Relaxed point defects in Sr3CdB8S16 (P2)

Each is one defect in a periodic cell, named by the atoms that it adds and removes. Nearby atoms may have rearranged, and its site needn't be the most stable one. Unless it was free, the lattice is the bulk crystal's, which may come from another functional.

One S vacancy (B16Cd2S31Sr6, charge +2), loosely relaxed in r2SCAN:
55
Lattice="0 10.3962 0 -10.1613 5.1981 -0.025 -0.0283 5.1981 10.175" pbc="T T T"
Sr -0.035 5.075 0.047
Sr -5.019 7.704 -0.008
Sr -0.012 10.356 0.078
Sr -5.038 12.855 0.086
S -2.49 6.452 1.118
S -2.455 11.712 1.137
S -7.547 14.267 1.135
S -7.539 9.08 1.156
S -3.903 9.076 2.43
B -7.473 5.197 2.548
B -2.464 7.75 2.541
S -3.947 3.856 2.592
S -1.085 3.887 2.608
B -2.548 5.196 2.585
S -8.943 6.466 2.568
S -6.074 6.494 2.579
B -7.514 7.756 2.579
S -1.056 9.065 2.562
B -7.469 10.395 2.571
B -2.496 10.4 2.55
S -8.945 11.649 2.563
S -6.082 11.694 2.635
B -7.532 12.96 2.583
B -2.478 12.958 2.618
S -2.6 6.505 3.986
S -7.439 9.072 4.045
S -2.569 11.645 4
S -7.482 14.288 4.012
Cd -4.971 8.942 4.748
Sr -0.1 5.249 5.046
Cd -5.024 14.194 4.998
Sr -0.07 10.366 5.051
S -7.644 11.682 6.144
S -2.82 9.056 6.171
S -2.677 14.28 6.177
S -7.643 16.923 6.162
B -7.617 13.03 7.542
S -6.16 14.28 7.536
S -4.128 6.463 7.627
S -1.244 6.472 7.618
B -2.709 7.737 7.62
S -8.999 9.115 7.608
B -2.766 10.389 7.612
B -7.96 10.667 7.577
S -1.248 11.611 7.594
S -4.122 11.711 7.561
B -2.644 12.944 7.599
S -9.032 14.314 7.571
B -7.567 15.575 7.572
B -2.699 15.581 7.641
B -8.055 17.914 7.588
S -2.694 9.076 9.025
S -7.698 11.713 9.02
S -2.571 14.249 9.035
S -7.699 16.884 9.035

One S vacancy (B16Cd2S31Sr6, charge -2), loosely relaxed in r2SCAN:
55
Lattice="0 10.3962 0 -10.1613 5.1981 -0.025 -0.0283 5.1981 10.175" pbc="T T T"
Sr -0.016 5.199 0.012
Sr -5.073 2.68 0.076
S -2.536 6.476 1.105
S -7.637 9.095 1.05
S -7.691 14.223 1.065
S -2.571 11.693 1.151
S -6.242 6.468 2.236
B -7.622 5.176 2.423
B -7.645 7.759 2.431
S -1.085 3.86 2.546
S -9.084 6.468 2.497
B -2.478 7.779 2.541
S -1.096 9.117 2.5
B -7.543 10.376 2.519
B -2.509 5.194 2.568
S -3.959 9.016 2.605
B -2.598 10.379 2.583
S -9.036 11.633 2.583
S -6.176 11.7 2.577
B -7.628 12.948 2.553
B -2.514 12.953 2.626
S -3.943 3.905 2.672
S -7.542 9.002 3.909
S -7.578 14.332 3.92
S -2.371 6.498 3.957
S -2.581 11.655 4.018
Sr -10.117 10.307 5.084
Sr -0.064 10.332 5.055
Cd -5.174 15.319 5.085
Cd -5.38 7.615 5.159
S -7.618 11.657 6.131
S -2.656 9.049 6.223
S -2.637 14.352 6.216
S -6.264 8.817 7.496
B -7.624 10.264 7.51
B -7.665 13.047 7.499
S -6.279 14.47 7.504
S -1.086 6.489 7.639
S -9.065 8.89 7.551
B -2.64 10.399 7.608
S -4.021 11.726 7.578
S -1.156 11.67 7.563
B -2.58 12.979 7.589
S -9.049 14.467 7.563
B -2.528 7.798 7.682
B -2.552 15.599 7.698
B -7.655 15.923 7.691
B -7.679 17.805 7.687
S -3.928 6.501 7.857
S -7.621 11.659 8.926
S -2.551 9.129 9.082
S -2.499 14.244 9.074
S -7.647 16.879 9.354
Sr -10.159 10.385 10.104
Sr -5.099 13.06 10.069

One S vacancy (B16Cd2S31Sr6, charge +1, atomic moments summing to 0.4 μB), loosely relaxed in r2SCAN:
55
Lattice="0 10.3962 0 -10.1613 5.1981 -0.025 -0.0283 5.1981 10.175" pbc="T T T"
Sr -0.036 5.109 0.038
Sr -5.064 7.706 -0.01
Sr -5.062 12.916 0.04
Sr -10.15 15.592 -0.005
S -2.52 6.456 1.15
S -7.554 9.078 1.14
S -2.499 11.699 1.147
S -7.554 14.287 1.122
B -7.486 5.204 2.547
S -3.939 9.063 2.515
B -7.483 10.403 2.539
S -8.961 11.659 2.545
S -3.959 3.852 2.621
S -1.095 3.884 2.608
B -2.554 5.191 2.615
S -8.959 6.473 2.57
S -6.089 6.498 2.597
B -7.526 7.761 2.573
B -2.484 7.751 2.583
S -1.082 9.076 2.55
B -2.532 10.391 2.569
S -6.094 11.701 2.578
B -7.546 12.967 2.553
B -2.49 12.954 2.621
S -2.572 6.493 4.017
S -7.484 9.091 4.021
S -2.572 11.649 4.014
S -7.511 14.277 3.993
Cd -5.043 9.054 4.889
Cd -5.067 14.09 5.05
Sr -0.03 5.265 5.087
Sr -0.054 10.372 5.064
S -7.589 11.667 6.114
S -7.655 16.9 6.149
S -2.785 9.086 6.169
S -2.668 14.299 6.173
B -7.61 10.436 7.539
B -7.629 12.954 7.528
S -6.173 14.255 7.535
S -4.13 6.497 7.61
S -1.251 6.486 7.617
B -2.703 7.759 7.612
S -8.989 9.12 7.579
B -2.746 10.41 7.614
S -1.237 11.639 7.604
S -4.105 11.726 7.567
B -2.637 12.972 7.6
S -9.039 14.291 7.576
B -7.578 15.553 7.558
B -2.712 15.597 7.635
B -8.098 17.917 7.569
S -2.67 9.09 9.027
S -7.62 11.663 8.984
S -2.591 14.274 9.04
S -7.692 16.873 9.014

One S vacancy (B16Cd2S31Sr6, charge -1, atomic moments summing to 0.5 μB), loosely relaxed in r2SCAN:
55
Lattice="0 10.3962 0 -10.1613 5.1981 -0.025 -0.0283 5.1981 10.175" pbc="T T T"
Sr -5.086 2.633 0.038
Sr -0.012 5.174 0.014
S -2.55 6.475 1.12
S -7.623 9.085 1.084
S -7.645 14.262 1.103
S -2.582 11.678 1.162
S -6.193 6.494 2.417
B -7.592 5.191 2.489
S -9.059 6.473 2.527
B -7.633 7.779 2.498
S -1.112 9.106 2.523
B -7.524 10.389 2.534
S -1.113 3.868 2.557
B -2.548 5.182 2.569
B -2.494 7.77 2.557
S -3.979 9.014 2.634
B -2.597 10.383 2.609
S -9.013 11.653 2.578
S -6.152 11.705 2.579
B -2.532 12.948 2.631
B -7.593 12.959 2.565
S -3.976 3.892 2.664
S -7.523 9.033 3.949
S -2.456 6.485 3.982
S -2.586 11.659 4.03
S -7.553 14.334 3.964
Cd -5.105 7.934 5.064
Sr -10.12 10.331 5.083
Sr -0.039 10.37 5.068
Cd -5.12 15.102 5.102
S -7.615 11.662 6.118
S -2.666 9.055 6.189
S -2.646 14.331 6.188
S -6.262 8.787 7.43
S -9.059 8.888 7.543
B -7.614 10.253 7.48
B -7.662 13.043 7.483
S -6.265 14.48 7.48
S -1.117 6.48 7.632
B -2.55 7.789 7.642
B -2.679 10.402 7.604
S -4.059 11.72 7.57
S -1.193 11.663 7.578
B -2.616 12.968 7.588
S -9.051 14.456 7.56
B -7.687 17.788 7.642
S -3.974 6.496 7.72
B -2.579 15.592 7.657
B -7.665 15.919 7.663
S -7.61 11.649 8.908
S -2.584 9.108 9.053
S -2.544 14.256 9.053
S -7.658 16.879 9.325
Sr -10.161 10.366 10.108
Sr -5.121 13.027 10.088

One Sr vacancy (B16Cd2S32Sr5, charge -2), loosely relaxed in r2SCAN:
55
Lattice="0 10.3962 0 -10.1613 5.1981 -0.025 -0.0283 5.1981 10.175" pbc="T T T"
S -7.587 9.07 1.105
S -7.584 14.255 1.096
S -2.542 6.478 1.181
S -2.531 11.687 1.166
B -7.533 5.194 2.473
S -8.989 6.454 2.49
S -6.12 6.49 2.539
B -7.586 7.731 2.545
B -7.509 10.384 2.519
S -8.977 11.652 2.532
B -7.542 12.971 2.511
S -3.988 3.863 2.64
S -1.126 3.896 2.586
B -2.575 5.196 2.625
B -2.495 7.781 2.643
S -3.984 9.059 2.634
S -1.122 9.088 2.559
B -2.546 10.394 2.586
S -6.111 11.677 2.558
B -2.527 12.935 2.603
S -2.576 6.474 4.048
S -7.529 9.073 3.97
S -2.569 11.67 4.035
S -7.512 14.28 3.956
Sr -0.015 5.221 5.14
Cd -5.094 9.023 5.077
Sr -0.016 10.42 5.054
Cd -5.089 14.234 5.076
S -7.616 11.672 6.104
S -7.613 16.869 6.096
S -2.659 9.072 6.172
S -2.663 14.282 6.18
B -7.684 7.781 7.497
S -6.198 9.058 7.509
B -7.658 12.938 7.531
S -6.198 14.259 7.5
B -7.613 15.592 7.524
S -4.064 6.493 7.599
S -1.197 6.452 7.646
B -2.6 7.731 7.603
S -9.059 9.092 7.584
B -7.636 10.397 7.556
B -2.67 10.388 7.614
S -4.071 11.681 7.581
S -1.205 11.657 7.608
B -2.642 12.973 7.63
S -9.061 14.294 7.555
B -2.652 15.588 7.662
S -2.604 9.078 9.034
S -7.659 11.689 8.972
S -2.599 14.256 9.045
S -7.643 16.877 8.961
Sr -5.113 12.929 10.133
Sr -10.18 15.58 10.127
Sr -5.095 18.12 10.16

One Cd vacancy (B16CdS32Sr6, charge -2), loosely relaxed in r2SCAN:
55
Lattice="0 10.3962 0 -10.1613 5.1981 -0.025 -0.0283 5.1981 10.175" pbc="T T T"
Sr -5.077 7.762 0.01
Sr -10.156 15.585 -0.026
S -2.537 6.456 1.128
S -7.621 9.072 1.075
S -2.537 11.691 1.119
S -7.603 14.28 1.081
B -7.542 5.212 2.492
S -9.037 6.452 2.514
S -6.171 6.511 2.547
B -7.627 7.791 2.549
S -1.098 9.082 2.541
B -7.574 10.374 2.52
B -2.588 10.36 2.548
S -9.038 11.687 2.509
S -6.172 11.694 2.527
B -7.596 12.96 2.509
S -3.971 3.853 2.621
S -1.103 3.88 2.554
B -2.549 5.193 2.593
B -2.53 7.775 2.571
S -3.961 9.05 2.566
B -2.499 12.941 2.592
S -7.602 9.092 3.938
S -7.537 14.284 3.947
S -2.551 6.474 3.993
S -2.57 11.656 3.985
Sr -10.145 10.401 5.041
Sr -0.032 10.392 5.092
Cd -5.097 14.181 5.07
S -7.642 16.87 6.149
S -2.589 9.098 6.198
S -7.615 11.657 6.154
S -2.646 14.281 6.195
B -7.689 12.941 7.545
S -6.22 14.251 7.516
S -4.013 6.518 7.589
S -1.149 6.456 7.62
B -2.56 7.797 7.59
S -6.222 9.046 7.578
S -9.084 9.086 7.605
B -7.596 10.361 7.593
B -2.608 10.379 7.614
S -4.014 11.696 7.619
S -1.146 11.691 7.639
B -2.593 12.962 7.641
S -9.086 14.276 7.589
B -7.643 15.59 7.556
B -2.642 15.612 7.641
B -7.652 18.171 7.57
S -7.65 11.69 9.019
S -7.652 16.853 9.017
S -2.565 9.076 9.063
S -2.586 14.29 9.06
Sr -10.166 15.569 10.146
Sr -5.118 18.146 10.134

One Cd vacancy (B16CdS32Sr6, charge -1, atomic moments summing to 0.7 μB), relaxed in r2SCAN:
55
Lattice="0 10.3962 0 -10.1613 5.1981 -0.025 -0.0283 5.1981 10.175" pbc="T T T"
Sr -5.061 7.746 -0.011
S -2.543 6.464 1.142
S -7.608 9.079 1.076
S -2.535 11.691 1.134
S -7.595 14.276 1.082
B -7.528 5.205 2.488
S -9.021 6.453 2.518
S -6.165 6.514 2.537
B -7.623 7.791 2.546
B -7.548 10.374 2.515
S -9.021 11.687 2.518
S -6.16 11.692 2.534
B -7.585 12.964 2.517
S -3.966 3.856 2.627
S -1.104 3.881 2.56
B -2.555 5.198 2.599
B -2.526 7.764 2.592
S -3.952 9.054 2.559
S -1.103 9.073 2.553
B -2.58 10.371 2.566
B -2.496 12.942 2.605
S -7.601 9.092 3.935
S -7.527 14.287 3.949
S -2.564 6.47 4.01
S -2.561 11.657 3.998
Sr -0.017 5.213 5.079
Sr -0.027 10.412 5.085
Cd -5.086 14.188 5.071
S -7.618 11.663 6.14
S -7.635 16.875 6.139
S -2.591 9.09 6.206
S -2.651 14.281 6.192
B -7.688 12.941 7.535
S -6.22 14.247 7.509
B -7.637 15.591 7.543
S -4.023 6.512 7.59
S -1.165 6.456 7.618
B -2.582 7.792 7.605
S -9.083 9.09 7.592
S -6.231 9.05 7.584
B -7.605 10.372 7.574
B -2.619 10.373 7.622
S -4.019 11.694 7.61
S -1.162 11.682 7.626
B -2.6 12.965 7.636
S -9.084 14.279 7.585
B -2.65 15.603 7.639
B -7.659 18.169 7.556
S -7.649 11.688 9.004
S -7.643 16.853 9.002
S -2.578 9.073 9.067
S -2.589 14.286 9.058
Sr -5.1 18.149 10.146
Sr -0.042 10.37 10.172
Sr -0.029 15.565 10.17

One B vacancy (B15Cd2S32Sr6, charge -3), relaxed in r2SCAN:
55
Lattice="0 10.3962 0 -10.1613 5.1981 -0.025 -0.0283 5.1981 10.175" pbc="T T T"
S -7.672 14.199 1.036
S -7.617 8.936 1.082
S -2.546 6.492 1.179
S -2.613 11.679 1.191
S -9.044 6.387 2.504
S -6.181 6.378 2.506
B -7.61 7.671 2.523
B -7.546 10.292 2.454
S -9.041 11.549 2.472
S -6.176 11.609 2.462
B -7.632 12.857 2.451
B -7.593 15.469 2.479
S -1.136 3.887 2.559
B -2.584 5.184 2.615
B -2.53 7.771 2.643
S -1.135 9.101 2.582
B -2.596 10.391 2.646
B -2.543 12.96 2.648
S -4.007 3.875 2.684
S -4.008 9.039 2.712
S -7.573 9.008 3.929
S -7.614 14.129 3.88
S -2.557 6.47 4.044
S -2.532 11.677 4.056
Sr -10.001 15.68 5.115
Sr -10.137 10.408 5.158
Cd -5.313 14.9 5.151
Cd -5.305 8.855 5.342
S -7.194 16.59 5.931
S -7.615 11.637 6.115
S -2.623 9.154 6.179
S -2.655 14.381 6.179
B -7.654 12.916 7.515
S -9.009 14.303 7.503
B -2.609 5.279 7.628
S -4.01 6.561 7.589
S -1.161 6.577 7.629
B -2.586 7.852 7.614
S -9.194 9.179 7.564
B -7.662 10.271 7.551
B -2.646 10.469 7.622
S -1.164 11.726 7.603
S -4.012 11.787 7.589
B -2.592 13.041 7.596
S -6.142 14.146 7.592
B -7.45 15.638 7.587
S -6.014 9.323 7.668
S -7.693 11.679 8.999
S -2.591 14.34 9.048
S -2.595 9.15 9.056
S -7.556 16.62 9.156
Sr -10.18 10.355 10.03
Sr -10.083 15.559 10.043
Sr -5.24 18.129 10.038
Sr -5.133 12.9 10.146

One B vacancy (B15Cd2S32Sr6, charge -2, atomic moments summing to 0.7 μB), loosely relaxed in r2SCAN:
55
Lattice="0 10.3962 0 -10.1613 5.1981 -0.025 -0.0283 5.1981 10.175" pbc="T T T"
Sr -5.079 7.685 0.001
S -7.67 14.215 1.028
S -7.632 8.962 1.062
S -2.55 6.486 1.196
S -2.62 11.678 1.199
B -7.568 10.308 2.444
S -6.188 11.615 2.427
B -7.642 12.869 2.439
S -9.045 6.402 2.506
S -6.186 6.399 2.511
B -7.614 7.687 2.516
S -9.058 11.565 2.462
B -7.592 15.486 2.475
S -1.149 3.88 2.569
B -2.596 5.18 2.631
S -1.138 9.099 2.593
S -4.019 3.872 2.697
B -2.526 7.763 2.658
S -4.009 9.039 2.721
B -2.596 10.394 2.654
B -2.556 12.955 2.66
S -7.572 9.027 3.918
S -7.604 14.136 3.87
S -2.56 6.466 4.061
S -2.547 11.671 4.069
Sr -10.14 10.38 5.105
Cd -5.288 14.909 5.15
Sr -10.029 15.657 5.095
Cd -5.215 8.972 5.214
S -7.198 16.597 5.92
S -7.631 11.653 6.134
S -2.6 9.128 6.189
S -2.656 14.353 6.193
B -7.66 12.928 7.547
S -9.022 14.297 7.521
B -7.498 15.633 7.54
B -2.61 5.247 7.645
S -4.001 6.539 7.602
S -1.144 6.527 7.642
B -2.574 7.823 7.618
S -9.064 9.108 7.615
S -6.006 9.282 7.555
B -7.601 10.306 7.556
B -2.637 10.447 7.625
S -1.158 11.709 7.613
S -4.011 11.761 7.6
B -2.588 13.018 7.612
S -6.16 14.176 7.635
S -7.67 11.662 9.009
S -7.663 16.744 9.033
S -2.596 9.124 9.055
S -2.583 14.315 9.064
Sr -10.162 15.54 10.083
Sr -0.036 15.573 10.134
Sr -5.199 18.169 10.054

One interstitial S atom (B16Cd2S33Sr6, charge -2), loosely relaxed in r2SCAN:
57
Lattice="0 10.3962 0 -10.1613 5.1981 -0.025 -0.0283 5.1981 10.175" pbc="T T T"
Sr -0.019 0.031 0.026
Sr -0.019 5.279 0.006
Sr -5.09 7.858 0.104
S -7.79 8.925 0.988
S -7.648 14.309 0.963
S -2.587 6.474 1.158
S -2.543 11.672 1.161
S -6.367 11.574 1.899
B -7.682 10.323 2.308
B -7.636 12.911 2.301
S -1.046 3.921 2.499
B -7.541 5.148 2.457
S -6.175 6.483 2.524
B -7.651 7.716 2.513
S -1.037 9.021 2.524
S -9.109 11.659 2.491
B -2.398 2.56 2.605
B -2.553 5.165 2.594
S -9.031 6.387 2.563
B -2.487 7.748 2.616
B -2.435 10.38 2.619
S -3.896 3.806 2.681
S -3.887 9.078 2.705
S -7.564 9.109 3.836
S -7.463 14.167 3.805
S -2.533 6.453 4.023
S -2.15 11.677 3.984
S -5.225 11.657 4.529
Sr -10.032 15.427 5.031
Sr -0.035 5.127 5.053
Cd -5.004 9.423 5.264
Cd -5.043 13.877 5.354
S -7.622 16.85 6.115
S -7.912 11.723 6.25
S -2.562 9.099 6.268
S -2.6 14.28 6.286
S -6.302 9.087 7.529
B -7.736 18.156 7.507
S -1.141 6.46 7.644
S -9.155 9.068 7.586
B -7.744 10.411 7.596
S -1.114 11.68 7.639
B -7.785 12.964 7.648
S -6.283 14.255 7.644
B -7.66 15.618 7.583
S -4.004 6.513 7.651
B -2.549 7.765 7.667
B -2.568 10.401 7.728
B -2.546 12.967 7.73
S -9.135 14.331 7.668
B -2.616 15.6 7.703
S -3.959 11.69 7.853
S -7.67 16.931 8.972
S -2.498 9.058 9.119
S -7.657 11.666 9.072
S -2.558 14.297 9.141
Sr -5.071 7.908 10.105

One interstitial S atom (B16Cd2S33Sr6, charge -1, atomic moments summing to 0.6 μB), loosely relaxed in r2SCAN:
57
Lattice="0 10.3962 0 -10.1613 5.1981 -0.025 -0.0283 5.1981 10.175" pbc="T T T"
Sr -0.012 0.022 0.004
Sr -5.079 7.823 0.072
S -7.724 8.997 1.045
S -7.63 14.286 1.031
S -2.568 6.49 1.138
S -2.521 11.677 1.156
S -6.325 11.63 2.223
B -7.686 10.34 2.42
B -7.675 12.949 2.427
S -1.031 3.945 2.488
B -7.53 5.179 2.477
S -9.017 6.407 2.548
S -6.155 6.496 2.547
B -7.63 7.725 2.521
S -1.017 9.029 2.526
S -9.118 11.665 2.527
B -2.369 2.581 2.585
B -2.539 5.191 2.576
B -2.471 7.757 2.602
B -2.405 10.387 2.612
S -3.881 3.82 2.656
S -3.867 9.094 2.68
S -7.602 9.082 3.905
S -7.518 14.226 3.887
S -2.539 6.466 4.007
S -2.102 11.705 3.972
S -4.958 11.641 4.451
Sr -0.076 5.126 5.097
Sr -10.058 15.44 5.079
Cd -5.152 9.292 5.164
Cd -5.153 13.97 5.208
S -2.647 9.092 6.221
S -7.838 11.684 6.21
S -2.684 14.282 6.237
S -7.622 16.848 6.152
S -6.264 9.071 7.544
S -4.047 6.509 7.637
S -1.181 6.459 7.622
B -2.597 7.767 7.634
S -9.123 9.051 7.617
B -7.706 10.387 7.597
S -1.167 11.673 7.606
B -7.747 12.945 7.616
S -6.255 14.231 7.594
B -7.637 15.591 7.595
B -7.701 18.141 7.552
B -2.627 10.393 7.677
B -2.601 12.965 7.674
S -9.108 14.301 7.668
B -2.662 15.598 7.67
S -4.022 11.688 7.759
S -7.628 16.888 9.019
S -2.541 9.065 9.082
S -7.65 11.66 9.055
S -2.577 14.287 9.096
Sr -5.059 7.845 10.139
Sr -0.054 10.46 10.153

One interstitial Sr atom (B16Cd2S32Sr7, charge +2), loosely relaxed in r2SCAN:
57
Lattice="0 10.3962 0 -10.1613 5.1981 -0.025 -0.0283 5.1981 10.175" pbc="T T T"
S -2.568 6.512 1.126
S -7.612 9.102 1.109
S -2.532 11.741 1.118
S -7.578 14.324 1.123
B -7.542 5.218 2.548
S -9.007 6.484 2.525
B -2.559 7.834 2.538
S -4.005 9.115 2.528
S -1.136 9.12 2.537
B -7.585 10.418 2.519
B -2.58 10.423 2.528
S -9.026 11.721 2.515
S -6.158 11.726 2.524
B -7.604 13.008 2.542
B -2.536 2.617 2.568
S -4.024 3.893 2.603
S -1.161 3.958 2.555
B -2.623 5.226 2.554
S -6.142 6.55 2.584
B -7.633 7.825 2.557
S -2.618 6.537 3.993
S -7.617 9.116 3.974
S -2.55 11.717 3.985
S -7.531 14.305 3.992
Sr -10.165 10.428 5.037
Sr -10.161 15.632 5.039
Cd -5.092 6.789 5.052
Sr -5.087 10.404 5.053
Cd -5.081 14.024 5.055
S -2.563 9.122 6.135
S -7.617 11.719 6.129
S -2.631 14.309 6.115
S -7.552 16.928 6.109
S -4.029 6.556 7.525
B -7.635 13.011 7.546
S -6.149 14.289 7.506
B -2.624 5.221 7.555
S -1.164 6.49 7.582
B -7.612 7.828 7.562
B -2.542 7.829 7.555
S -9.034 9.12 7.578
S -6.168 9.108 7.58
B -7.593 10.421 7.586
B -2.586 10.418 7.59
S -4.011 11.733 7.586
S -1.145 11.72 7.599
B -2.567 13.01 7.571
S -9.015 14.348 7.561
B -7.556 15.62 7.552
S -2.565 9.103 9.002
S -7.634 11.735 8.995
S -2.59 14.33 8.984
S -7.607 16.906 8.98
Sr -5.096 7.813 10.149
Sr -10.177 10.404 10.132
Sr -5.092 13.006 10.141
Sr -10.182 15.62 10.137

One interstitial Sr atom (B16Cd2S32Sr7, charge +1, atomic moments summing to 0.6 μB), loosely relaxed in r2SCAN:
57
Lattice="0 10.3962 0 -10.1613 5.1981 -0.025 -0.0283 5.1981 10.175" pbc="T T T"
S -2.544 6.516 1.102
S -7.614 9.108 1.084
S -2.526 11.731 1.089
S -7.601 14.322 1.098
B -2.52 2.622 2.528
S -3.988 3.89 2.529
S -1.129 3.948 2.535
B -7.576 5.218 2.529
B -2.592 5.224 2.533
S -9.038 6.496 2.508
S -6.175 6.551 2.532
B -7.645 7.82 2.525
B -2.523 7.825 2.528
S -3.98 9.106 2.523
S -1.116 9.129 2.521
B -7.595 10.419 2.499
B -2.565 10.423 2.507
S -9.049 11.708 2.496
S -6.182 11.736 2.52
B -7.643 13.014 2.526
S -7.616 9.117 3.948
S -2.563 6.539 3.966
S -2.549 11.722 3.956
S -7.617 14.299 3.96
Sr -10.17 10.435 5.042
Sr -10.166 15.629 5.039
Cd -5.088 6.567 5.054
Sr -5.089 10.415 5.054
Cd -5.084 14.23 5.055
S -2.55 14.302 6.149
S -7.615 16.935 6.144
S -2.558 9.118 6.161
S -7.619 11.725 6.155
B -2.592 5.22 7.577
S -1.133 6.499 7.602
S -3.994 6.556 7.578
B -7.647 7.825 7.577
B -2.528 7.824 7.59
S -9.056 9.132 7.586
S -6.191 9.103 7.583
B -7.606 10.422 7.604
B -2.574 10.42 7.608
S -3.987 11.742 7.588
S -1.121 11.708 7.61
B -7.647 13.018 7.582
B -2.528 13.017 7.586
S -9.044 14.341 7.578
S -6.184 14.288 7.583
B -7.584 15.62 7.578
S -2.558 9.111 9.026
S -7.639 11.727 9.021
S -2.57 14.326 9.011
S -7.63 16.913 9.007
Sr -5.096 7.809 10.146
Sr -10.176 10.416 10.129
Sr -5.095 13.004 10.143
Sr -10.181 15.606 10.131

One interstitial Cd atom (B16Cd3S32Sr6, charge +2), loosely relaxed in r2SCAN:
57
Lattice="0 10.3962 0 -10.1613 5.1981 -0.025 -0.0283 5.1981 10.175" pbc="T T T"
Sr -5.1 12.937 -0.011
S -2.6 6.456 1.145
S -2.604 11.63 1.146
S -7.638 14.232 1.138
S -7.597 9.048 1.165
S -1.189 3.859 2.546
B -2.657 5.128 2.55
S -9.039 6.444 2.537
S -4.063 3.823 2.598
S -6.168 6.438 2.6
B -7.623 7.738 2.592
B -2.621 7.734 2.592
S -4.085 9.028 2.607
S -1.219 9.052 2.582
B -2.666 10.347 2.581
B -7.571 10.351 2.586
S -9.033 11.619 2.553
S -6.166 11.679 2.615
B -2.599 12.95 2.569
B -7.648 12.958 2.591
B -7.596 15.532 2.561
S -2.67 6.413 4.014
S -7.574 9.04 4.03
S -2.661 11.657 4.015
S -7.586 14.253 4.011
Sr -0.063 5.151 5.084
Cd -5.123 5.685 5.062
Cd -5.122 9.001 5.067
Sr -0.022 10.346 5.07
Cd -5.117 12.351 5.067
S -2.666 9.05 6.101
S -7.584 11.66 6.118
S -2.658 14.257 6.118
S -7.566 16.814 6.117
S -4.073 6.447 7.531
B -2.622 7.742 7.54
S -6.155 9.027 7.52
S -9.019 9.059 7.549
B -2.666 10.354 7.545
S -4.069 11.689 7.515
B -2.59 12.962 7.542
S -6.175 14.229 7.541
B -7.619 18.134 7.538
S -1.204 6.449 7.592
B -7.571 10.35 7.555
S -1.204 11.622 7.58
B -7.632 12.955 7.563
S -9.049 14.256 7.593
B -7.588 15.529 7.585
B -2.644 15.536 7.565
S -2.64 9.051 8.967
S -7.639 11.635 8.985
S -2.604 14.237 8.992
S -7.643 16.857 8.986
Sr -5.136 12.941 10.138
Sr -0.052 10.341 10.169
Sr -0.046 15.533 10.168

One interstitial Cd atom (B16Cd3S32Sr6, charge +1, atomic moments summing to 0.6 μB), loosely relaxed in r2SCAN:
57
Lattice="0 10.3962 0 -10.1613 5.1981 -0.025 -0.0283 5.1981 10.175" pbc="T T T"
Sr -0.026 5.163 0
Sr -5.105 12.983 0.015
S -2.587 6.461 1.109
S -7.601 9.07 1.132
S -2.62 11.645 1.133
S -7.679 14.21 1.108
S -1.161 3.835 2.532
B -2.6 5.141 2.53
S -6.21 6.432 2.467
S -9.071 6.454 2.525
B -7.637 7.736 2.539
B -7.626 15.537 2.506
S -4.033 3.856 2.603
B -2.564 7.741 2.557
S -4.05 9.015 2.581
S -1.191 9.086 2.555
B -7.588 10.348 2.578
B -2.666 10.35 2.558
S -9.054 11.618 2.566
S -6.188 11.689 2.61
B -7.677 12.963 2.585
B -2.599 12.957 2.56
S -2.54 6.429 3.965
S -7.589 9.028 3.995
S -2.654 11.656 4.004
S -7.597 14.276 3.978
Sr -0.025 5.115 5.08
Cd -5.112 5.833 5.057
Cd -5.12 8.686 5.065
Sr -0.06 10.323 5.06
Cd -5.122 12.232 5.063
S -2.649 9.034 6.137
S -7.587 11.657 6.132
S -2.65 14.286 6.149
S -7.695 16.824 6.163
S -4.052 11.694 7.522
B -2.571 12.97 7.545
S -6.205 14.251 7.529
S -1.168 6.456 7.602
B -2.601 7.742 7.597
S -6.189 9.017 7.551
S -9.049 9.082 7.582
B -7.578 10.351 7.579
B -2.647 10.353 7.552
S -1.188 11.628 7.567
B -7.638 12.96 7.574
S -9.078 14.236 7.603
B -7.638 15.537 7.602
B -2.613 15.544 7.62
B -7.67 18.134 7.569
S -4.028 6.444 7.666
S -2.631 9.076 9.001
S -7.625 11.646 9.001
S -2.569 14.217 9.021
S -7.652 16.856 9.02
Sr -5.122 12.97 10.128
Sr -0.058 15.568 10.172

One interstitial B atom (B17Cd2S32Sr6, charge +3), loosely relaxed in r2SCAN:
57
Lattice="0 10.3962 0 -10.1613 5.1981 -0.025 -0.0283 5.1981 10.175" pbc="T T T"
S -7.665 8.998 1.012
S -2.586 6.463 1.201
S -2.629 11.634 1.2
S -7.607 14.107 1.153
B -7.622 7.393 1.954
S -9.049 6.358 2.368
S -6.184 6.4 2.394
B -7.778 10.192 2.481
S -9.146 11.588 2.482
B -7.561 15.451 2.511
S -4.071 3.823 2.648
S -1.199 3.88 2.59
B -2.663 5.162 2.625
B -2.575 7.752 2.641
S -1.188 9.08 2.614
B -7.751 12.901 2.627
B -2.58 12.924 2.64
S -4.068 9.018 2.724
B -2.651 10.374 2.674
S -6.317 11.497 2.823
S -7.61 14.241 4.016
S -2.687 6.462 4.06
S -7.645 9.198 4.135
S -2.651 11.674 4.076
B -6.92 10.803 4.453
Sr -0.157 5.272 5.098
Sr -0.03 10.548 5.085
Cd -5.042 14.111 5.108
Cd -4.692 8.263 5.229
S -7.142 11.695 5.94
S -7.534 16.935 6.082
S -2.443 9.136 6.224
S -2.661 14.324 6.18
S -6.074 9.088 7.45
B -7.425 10.458 7.403
B -7.588 7.855 7.479
S -8.922 9.25 7.465
B -2.629 5.253 7.608
S -3.983 6.61 7.557
B -2.478 7.832 7.645
S -3.998 11.721 7.599
S -1.127 11.766 7.649
B -2.595 13.009 7.624
S -8.988 14.376 7.646
B -7.556 15.745 7.556
S -1.117 6.484 7.658
B -2.576 10.459 7.653
S -6.112 14.434 7.677
B -7.553 13.335 7.985
S -7.543 11.725 8.893
S -2.615 14.344 9.033
S -7.65 17.012 8.973
S -2.538 9.129 9.073
Sr -5.036 7.828 10.102
Sr -0.091 15.443 10.116
Sr -0.111 10.45 10.151
Sr -4.967 12.975 10.158
